Relaxed structures from a DFT study of dicobalt hexacarbonyl tert-butylacetylene adsorbed on amorphous Al2O3 with 7.2 OH per nm²

They can include metastable forms and reference structures, such as a clean host or a free molecule. Learned potentials proposed many of the starting structures, and made any amorphous part.

A slab (Al72H28O122), relaxed in r2SCAN+rVV10 with the first 104 atoms held:
222
Lattice="14.9465 0 0 -0.4733 14.8365 0 0 0 29" pbc="T T F"
H 10.179 3.767 5
H 2.469 11.185 5
H 1.038 0.044 5.199
H 8.275 7.462 5.199
H 3.041 3.541 5.731
H 10.277 10.959 5.731
O 0.355 0.411 5.761
O 10.582 3.503 5.829
O 7.592 7.829 5.761
O 2.872 10.921 5.829
H 12.92 3.476 6.071
H 5.21 10.895 6.071
O 3.419 3.941 6.52
O 10.655 11.36 6.52
H 5.532 0.909 6.611
H 12.769 8.327 6.611
O 12.959 4.206 6.703
H 6.51 6.627 6.696
O 5.249 11.624 6.703
H 13.746 14.045 6.696
O 0.907 3.279 6.923
O 9.609 5.759 6.856
O 8.144 10.697 6.923
O 1.899 13.177 6.856
O 2.869 1.349 7.008
O 5.553 1.782 7.013
O 10.105 8.767 7.008
O 12.79 9.2 7.013
O 9.796 0.95 7.106
Al 0.861 1.464 7.097
Al 9.611 2.621 7.104
O 7.967 3.343 7.13
Al 11.228 4.802 7.081
O 2.086 8.368 7.106
Al 8.097 8.883 7.097
Al 1.901 10.039 7.104
O 0.257 10.761 7.13
Al 3.518 12.22 7.081
O 6.423 5.827 7.281
O 13.659 13.245 7.281
Al 8.091 5.105 7.485
Al 0.382 12.523 7.485
Al 4.02 2.601 7.626
O 11.853 6.381 7.639
Al 11.257 10.019 7.626
O 4.143 13.8 7.639
O 14.057 1.818 7.656
O 6.348 9.236 7.656
Al 2.06 4.405 7.78
Al 10.14 7.227 7.85
Al 9.296 11.824 7.78
Al 2.43 14.646 7.85
Al 14.329 3.701 7.858
Al 6.62 11.12 7.858
O 3.364 5.818 8.201
O 10.601 13.236 8.201
Al 6.812 2.434 8.336
O 10.482 3.667 8.326
Al 14.049 9.853 8.336
O 2.772 11.086 8.326
Al 10.332 0.011 8.432
O 1.192 0.202 8.424
Al 2.622 7.429 8.432
O 8.428 7.62 8.424
O 5.396 3.583 8.509
O 0.506 5.039 8.528
Al 5.085 5.312 8.5
O 12.633 11.001 8.509
O 7.743 12.458 8.528
Al 12.322 12.73 8.5
O 2.82 3.28 8.972
O 10.057 10.698 8.972
Al 12.64 7.015 9.114
Al 4.93 14.433 9.114
O 6.635 0.832 9.174
Al 13.199 1.683 9.16
O 8.344 5.219 9.245
O 13.872 8.251 9.174
Al 5.489 9.102 9.16
O 0.634 12.637 9.245
O 11.574 0.961 9.329
O 3.864 8.38 9.329
O 13.266 3.426 9.36
O 5.556 10.844 9.36
O 3.74 0.205 9.503
O 10.977 7.623 9.503
O 8.234 2.634 9.619
O 0.524 10.053 9.619
Al 7.493 6.851 9.739
O 1.411 7.275 9.674
Al -0.216 14.27 9.739
O 8.648 14.694 9.674
Al 9.451 3.925 9.782
Al 1.741 11.344 9.782
O 5.783 6.028 9.955
O 13.02 13.446 9.955
O 13.334 5.786 10.122
O 5.624 13.205 10.122
Al 0.323 5.853 10.183
Al 7.559 13.271 10.183
O 14.385 0.993 10.252
O 6.675 8.411 10.252
Al 7.978 1.094 10.604
Al 0.268 8.512 10.604
Al 2.662 3.553 10.642
Al 9.899 10.972 10.642
Al 12.512 4.328 10.701
Al 4.802 11.746 10.701
O 10.707 4.464 10.953
O 2.997 11.883 10.953
Al 2.94 0.411 11.088
Al 11.051 0.921 11.083
Al 10.177 7.829 11.088
Al 3.341 8.34 11.083
O 1.126 4.377 11.192
O 8.62 6.933 11.21
O 8.363 11.794 11.191
O 0.911 14.351 11.21
O 4.004 4.339 11.501
O 11.241 11.757 11.501
O 9.552 1.701 11.569
O 2.819 2.1 11.577
O 0.146 6.92 11.621
O 1.842 9.119 11.569
O 10.057 9.518 11.577
O 7.383 14.338 11.621
O 12.363 2.046 11.663
Al 5.187 5.751 11.689
O 4.654 9.465 11.663
Al 12.424 13.169 11.688
O 6.639 1.695 11.77
O 13.876 9.114 11.771
Al 13.956 1.242 11.898
Al 6.246 8.66 11.898
O 3.726 6.922 12.063
O 10.962 14.34 12.063
O 11.381 7.191 12.179
O 3.67 14.609 12.179
O 6.648 4.771 12.322
O 13.884 12.189 12.323
O 12.703 4.535 12.511
O 6.234 7.069 12.533
O 4.994 11.953 12.511
O 13.47 14.488 12.532
Al 7.822 6.293 12.711
Al 0.112 13.711 12.711
Al 5.424 0.788 12.783
Al 6.65 3.112 12.83
Al 10.84 4.871 12.809
Al 12.661 8.206 12.783
Al 13.887 10.531 12.831
Al 3.131 12.29 12.809
Al 0.684 3.844 12.871
Al 7.921 11.262 12.872
O 14.489 2.511 12.962
Al 3.674 3.434 13.047
O 6.779 9.929 12.963
Al 10.91 10.851 13.045
Al 9.487 2.058 13.312
O 9.112 5.168 13.344
Al 0.342 6.879 13.326
Al 1.777 9.477 13.312
O 1.403 12.587 13.345
Al 7.578 14.298 13.325
O 5.064 2.455 13.497
Al 12.558 2.796 13.459
O 10.8 3.18 13.534
O 12.301 9.872 13.498
Al 4.849 10.215 13.46
O 3.09 10.599 13.533
H 8.692 4.256 13.659
H 0.983 11.674 13.659
O 8.082 2.934 13.797
O 2.057 3.126 13.787
O 0.11 5.204 13.806
O 0.372 10.354 13.797
O 9.294 10.544 13.787
O 7.347 12.623 13.805
O 1.333 0.051 13.922
O 9.499 0.335 13.88
O 3.968 5.085 13.907
Al 3.507 6.982 13.933
O 13.627 7.218 13.919
O 8.569 7.468 13.923
O 1.79 7.754 13.88
O 11.203 12.502 13.907
Al 10.742 14.4 13.933
O 5.917 14.637 13.919
Al 13.166 5.439 14.094
Al 5.456 12.858 14.094
O 12.309 1.1 14.173
O 4.601 8.52 14.173
O 11.39 5.757 14.342
O 3.681 13.175 14.342
Al 1.533 1.644 14.651
Al 8.77 9.061 14.652
O 13.115 3.794 14.942
H 4.016 5.033 14.879
Al 9.866 6.52 14.864
O 5.404 11.214 14.943
H 11.248 12.45 14.879
Al 2.157 13.94 14.862
H 12.632 0.983 15.075
H 4.941 8.396 15.068
H 13.919 3.406 15.347
H 6.208 10.827 15.349
O 3.039 0.886 15.359
O 10.273 8.303 15.362
O 3.6 6.673 15.691
O 10.832 14.093 15.692
O 0.34 2.191 15.788
O 7.575 9.608 15.788
H 3.608 1.171 16.074
H 10.853 8.591 16.066
O 9.171 5.871 16.29
H 3.042 7.164 16.291
O 1.465 13.298 16.293
H 10.257 14.571 16.287
H 9.303 4.958 16.537
H 1.596 12.385 16.544
H 0.175 1.665 16.572
H 7.423 9.092 16.581
